Relaxed structures: In0.5625Al0.3125Ga0.125As/In0.5625Al0.4375P on InP(001)

Each layer is strained to the substrate's lattice, and an alloy is one quasirandom cell.

A superlattice of the two layers (Al17As24Ga4In27P24), relaxed in r2SCAN:
96
Lattice="8.3226 0 0 0 8.3226 0 0 0 34.1639" pbc="T T T"
Ga 4.22 4.181 0.735
In 8.252 8.297 0.723
In 8.262 4.186 0.764
In 4.221 8.299 0.779
As 2.191 4.175 2.107
As 2.061 8.306 2.218
As 6.127 4.19 2.317
As 6.251 8.306 2.431
In 2.114 2.114 3.693
Ga 6.203 2.118 3.715
In 2.119 6.205 3.75
Al 6.209 6.217 3.758
As 8.229 2.193 5.111
As 4.25 2.081 5.224
As 8.217 6.133 5.165
As 4.275 6.245 5.279
Al 4.208 0.022 6.608
In 8.27 0.023 6.6
Al 4.206 4.143 6.598
Al 8.273 4.142 6.59
As 2.077 4.154 7.869
As 2.187 0.002 7.987
As 6.242 4.06 8.006
As 6.124 0.102 8.127
In 2.116 2.118 9.526
Al 6.212 2.121 9.527
In 2.123 6.2 9.521
In 6.215 6.205 9.523
As 8.215 2.076 10.933
As 4.276 2.202 11.043
As 8.32 6.254 11.038
As 4.181 6.128 11.146
In 4.214 0.032 12.533
In 8.268 4.134 12.546
In 8.255 0.036 12.579
Ga 4.217 4.135 12.576
As 2.174 4.13 13.927
As 2.095 0.026 14.029
As 6.152 4.153 14.128
As 6.206 0.016 14.233
In 2.128 6.209 15.511
Al 6.202 6.22 15.527
In 2.124 2.111 15.57
Ga 6.196 2.112 15.574
As 8.221 6.237 16.897
As 8.226 2.081 16.96
As 4.274 6.147 17.038
As 4.258 2.172 17.1
Al 4.213 4.185 18.521
In 8.271 4.183 18.491
In 8.265 8.295 18.517
In 4.212 8.298 18.552
P 2.174 4.259 19.788
P 6.147 4.164 19.94
P 2.069 8.225 19.947
P 6.248 8.321 20.099
In 2.093 2.133 21.241
Al 2.094 6.189 21.199
Al 6.229 6.192 21.247
Al 6.229 2.131 21.258
P 0.007 6.121 22.458
P 4.153 6.136 22.481
P 4.272 2.179 22.608
P 8.212 2.189 22.584
Al 4.19 4.196 23.888
Al 8.294 4.194 23.882
In 4.192 8.281 23.897
In 8.285 8.279 23.895
P 2.079 4.163 25.086
P 6.244 4.28 25.198
P 2.086 0.003 25.296
P 6.229 8.216 25.41
In 2.097 2.145 26.664
In 6.229 2.143 26.669
In 2.096 6.183 26.66
Al 6.231 6.19 26.662
P 4.275 6.114 28.049
P 8.213 6.222 27.982
P 0.004 2.088 28.105
P 4.16 2.199 28.172
Al 4.194 4.196 29.488
In 8.29 4.196 29.511
In 4.192 8.281 29.454
In 8.285 8.277 29.504
P 2.189 4.283 30.809
P 6.132 4.165 30.908
P 2.102 8.204 30.911
P 6.212 8.321 31.011
In 2.123 2.113 32.195
Al 6.206 2.113 32.196
Al 2.121 6.209 32.213
Al 6.208 6.211 32.192
P 8.306 6.22 33.382
P 8.209 2.099 33.469
P 4.187 6.151 33.51
P 4.282 2.17 33.596
